Relaxed surfaces of NdNiSb (P63/mmc)

Miller indices refer to the conventional cell with roughly a = 4.4 Å, c = 8.0 Å. A slab's termination, or an adsorbate's site, needn't be the most stable one. Unless it was free, the lattice is the bulk crystal's, which may come from another functional.

A (10-12) slab with C added as an adsorbate (1 C, 12 Nd, 12 Ni and 12 Sb atoms), relaxed in RPBE with the first 20 atoms held:
37
Lattice="8.811 0 0 0 11.3529 0 0 0 22.1116" pbc="T T F"
Sb 2.203 4.12 6.552
Sb 6.608 4.12 6.552
Nd 2.203 0.9 6.965
Nd 6.608 0.9 6.965
Nd 0 6.423 7.136
Nd 4.406 6.423 7.136
Sb 2.203 8.881 7.235
Sb 6.608 8.881 7.235
Ni 0 10.38 7.376
Ni 4.406 10.38 7.376
Ni 0 3.153 7.592
Ni 4.406 3.153 7.592
Sb 0 1.141 9.227
Sb 4.406 1.141 9.227
Ni 2.203 7.04 9.215
Ni 6.608 7.04 9.215
Nd 2.203 3.66 9.806
Nd 6.608 3.66 9.806
Nd 0 9.336 9.806
Nd 4.406 9.336 9.806
Sb 0 6.08 10.226
Sb 4.406 6.052 10.162
Ni 2.204 0.527 10.434
Ni 6.607 0.527 10.434
Ni 4.406 4.315 12.065
Sb 2.085 10.151 12.415
Sb 6.726 10.151 12.415
Nd 4.406 1.224 12.504
Nd 0 1.26 12.511
Ni 0 4.962 12.538
Nd 2.45 6.844 12.524
Nd 6.361 6.844 12.524
Ni 0 8.593 12.619
Ni 4.406 9.208 12.617
C 0 6.787 12.8
Sb 2.185 3.54 13.086
Sb 6.626 3.54 13.086

A (10-12) slab (12 Nd, 12 Ni and 12 Sb atoms), relaxed in RPBE with the first 20 atoms held:
36
Lattice="8.811 0 0 0 11.3529 0 0 0 22.1116" pbc="T T F"
Sb 2.203 4.12 6.552
Sb 6.608 4.12 6.552
Nd 2.203 0.9 6.965
Nd 6.608 0.9 6.965
Nd 0 6.423 7.136
Nd 4.406 6.423 7.136
Sb 2.203 8.881 7.235
Sb 6.608 8.881 7.235
Ni 0 10.38 7.376
Ni 4.406 10.38 7.376
Ni 0 3.153 7.592
Ni 4.406 3.153 7.592
Sb 0 1.141 9.227
Sb 4.406 1.141 9.227
Ni 2.203 7.04 9.215
Ni 6.608 7.04 9.215
Nd 2.203 3.66 9.806
Nd 6.608 3.66 9.806
Nd 0 9.336 9.806
Nd 4.406 9.336 9.806
Sb 4.406 6.08 10.212
Ni 2.2 0.353 10.396
Ni 6.611 0.353 10.396
Sb 0 6.209 10.405
Ni 0 4.246 12.042
Ni 4.406 4.261 12.039
Ni 0 8.306 12.214
Sb 2.112 9.945 12.405
Sb 6.699 9.945 12.405
Nd 4.406 1.024 12.484
Nd 0 1.082 12.485
Nd 2.352 6.606 12.536
Nd 6.459 6.606 12.536
Ni 4.406 8.916 12.538
Sb 2.211 3.357 13.078
Sb 6.6 3.357 13.078
